Relaxed structures from a DFT study of a recoiling Mg atom in MgO (Fm-3m); bonded to 6 O, 184-atom cell at 0 K, 52° from pointing at a bonded neighbour, on a line that passes 0.2 Å from the O atom 3.6 Å ahead

They can include metastable forms, forms that only their symmetry keeps from distorting, and reference structures, such as a clean host or a free molecule. Many lattices were held, and may come from another functional. Learned potentials proposed many of the starting structures, and made any amorphous part.

A supercell after a recoil (92 Mg and 92 O atoms), relaxed in r2SCAN:
184
Lattice="-10.4877 4.1951 6.2926 2.0975 2.0975 12.5853 0 12.5853 4.1951" pbc="T T T"
O 0.118 4.215 2.108
O -1.99 2.189 2.194
Mg 0.101 2.169 2.164
O -4.083 2.196 4.292
Mg -1.998 2.186 4.293
O 0.109 2.156 4.299
Mg 0.133 4.146 4.276
Mg -4.095 4.28 4.29
O -1.976 4.301 4.291
O -4.119 6.391 4.287
Mg -2.132 6.403 4.305
O -2.06 8.565 4.296
Mg 0.092 8.63 4.304
O 0.111 10.62 4.288
O -0.293 6.788 4.7
O -1.982 2.2 6.391
Mg 0.112 2.184 6.406
Mg -10.374 4.294 6.379
O -8.272 4.28 6.372
Mg -6.179 4.289 6.387
O -4.086 4.287 6.386
Mg -1.985 4.311 6.39
O 0.117 4.302 6.379
Mg -8.272 6.382 6.362
O -6.175 6.384 6.378
Mg -4.102 6.394 6.414
Mg -6.179 8.485 6.384
O -4.096 8.496 6.392
Mg -1.996 8.499 6.4
Mg -4.082 10.592 6.383
O -1.995 10.602 6.397
Mg 0.105 10.607 6.415
O -4.084 12.69 6.389
Mg -1.994 12.684 6.391
O 0.106 12.674 6.388
O -2.061 6.398 6.468
Mg 0.102 6.407 6.539
O 0.105 8.566 6.467
O -8.195 10.578 8.402
O 0.113 2.196 8.487
Mg -8.27 4.275 8.481
O -6.168 4.278 8.484
Mg -4.077 4.287 8.488
O -1.982 4.289 8.492
Mg 0.112 4.282 8.495
Mg -6.164 6.382 8.488
O -4.094 6.385 8.507
Mg -2.01 6.395 8.512
O 0.112 6.392 8.525
Mg -8.262 8.493 8.472
O -6.155 8.485 8.479
Mg -4.076 8.49 8.488
O -1.991 8.498 8.506
Mg 0.107 8.518 8.512
Mg -6.151 10.584 8.456
O -4.077 10.591 8.487
Mg -1.987 10.594 8.492
O 0.114 10.607 8.511
Mg -8.274 12.662 8.481
O -6.171 12.686 8.487
Mg -4.081 12.685 8.487
O -1.987 12.686 8.492
Mg 0.116 12.681 8.493
Mg -6.182 14.775 8.483
O -9.96 10.178 10.166
Mg -6.172 4.285 10.582
O -4.075 4.284 10.586
Mg -1.984 4.289 10.585
O 0.112 4.289 10.581
Mg -8.245 6.362 10.599
O -6.151 6.365 10.597
Mg -4.077 6.38 10.594
O -1.987 6.389 10.592
Mg 0.112 6.388 10.59
O -8.194 8.411 10.583
Mg -6.152 8.456 10.578
O -4.075 8.485 10.59
Mg -1.987 8.491 10.589
O 0.111 8.492 10.588
Mg -8.125 10.573 10.573
O -6.138 10.584 10.583
Mg -4.071 10.586 10.585
O -1.985 10.59 10.592
Mg 0.113 10.594 10.592
O -8.285 12.671 10.583
Mg -6.164 12.693 10.582
O -4.076 12.688 10.587
Mg -1.983 12.686 10.588
O 0.114 12.684 10.597
Mg -8.267 14.782 10.578
O -6.178 14.777 10.58
Mg -4.078 14.783 10.585
Mg -4.082 4.291 12.681
O -1.984 4.294 12.681
Mg 0.11 4.289 12.675
O -8.277 6.381 12.688
Mg -6.174 6.385 12.687
O -4.077 6.388 12.687
Mg -1.982 6.387 12.683
O 0.112 6.389 12.672
Mg -8.273 8.484 12.668
O -6.172 8.486 12.684
Mg -4.08 8.486 12.681
O -1.982 8.488 12.682
Mg 0.104 8.488 12.669
O -8.284 10.585 12.674
Mg -6.165 10.584 12.692
O -4.078 10.586 12.684
Mg -1.983 10.589 12.684
O 0.116 10.584 12.687
Mg -8.292 12.686 12.683
O -6.181 12.679 12.677
Mg -4.079 12.684 12.681
O -1.983 12.685 12.683
Mg 0.113 12.682 12.686
O -8.274 14.782 12.678
Mg -6.176 14.775 12.68
O -4.08 14.777 12.68
Mg -1.986 14.782 12.682
O -4.08 4.292 14.777
Mg -1.984 4.293 14.778
Mg -8.274 6.387 14.774
O -6.176 6.385 14.777
Mg -4.079 6.387 14.777
O -1.98 6.391 14.779
Mg 0.128 6.387 14.774
O -8.278 8.488 14.771
Mg -6.177 8.483 14.772
O -4.082 8.486 14.772
Mg -1.993 8.488 14.766
O 0.123 8.486 14.786
Mg -8.265 10.585 14.788
O -6.177 10.585 14.774
Mg -4.079 10.586 14.775
O -1.988 10.586 14.774
Mg 0.111 10.588 14.793
O -8.275 12.681 14.783
Mg -6.178 12.686 14.773
O -4.083 12.684 14.771
Mg -1.984 12.687 14.775
O 0.117 12.69 14.774
Mg -8.276 14.778 14.781
O -6.178 14.777 14.776
Mg -4.08 14.781 14.777
O -1.984 14.781 14.776
Mg 0.113 14.78 14.777
O -8.271 16.865 14.788
O -8.275 6.386 16.862
Mg -6.178 6.382 16.867
O -4.084 6.383 16.87
Mg -8.277 8.478 16.862
O -6.177 8.482 16.862
Mg -4.087 8.486 16.868
O -8.273 10.579 16.867
Mg -6.172 10.583 16.864
O -4.083 10.588 16.865
Mg -2.007 10.614 16.878
Mg -8.273 12.683 16.867
O -6.173 12.685 16.862
Mg -4.08 12.691 16.866
O -2.001 12.707 16.868
Mg 0.085 12.709 16.878
O -8.275 14.78 16.877
Mg -6.177 14.783 16.87
O -4.084 14.787 16.872
Mg -1.991 14.788 16.874
O 0.107 14.786 16.873
Mg -8.275 16.873 16.88
O -6.178 16.875 16.877
O -8.283 8.464 18.939
Mg -8.266 10.552 18.943
O -6.169 10.581 18.942
O -8.273 12.682 18.931
Mg -6.148 12.681 18.942
O -4.064 12.688 18.95
Mg -8.273 14.79 18.961
O -6.178 14.783 18.964
Mg -4.079 14.783 18.97
O -8.275 16.875 18.974
Mg -6.175 16.872 18.972
Mg -8.265 12.669 20.917
O -8.277 14.769 21.076
Mg -8.276 16.885 21.056
O -6.181 16.867 21.068
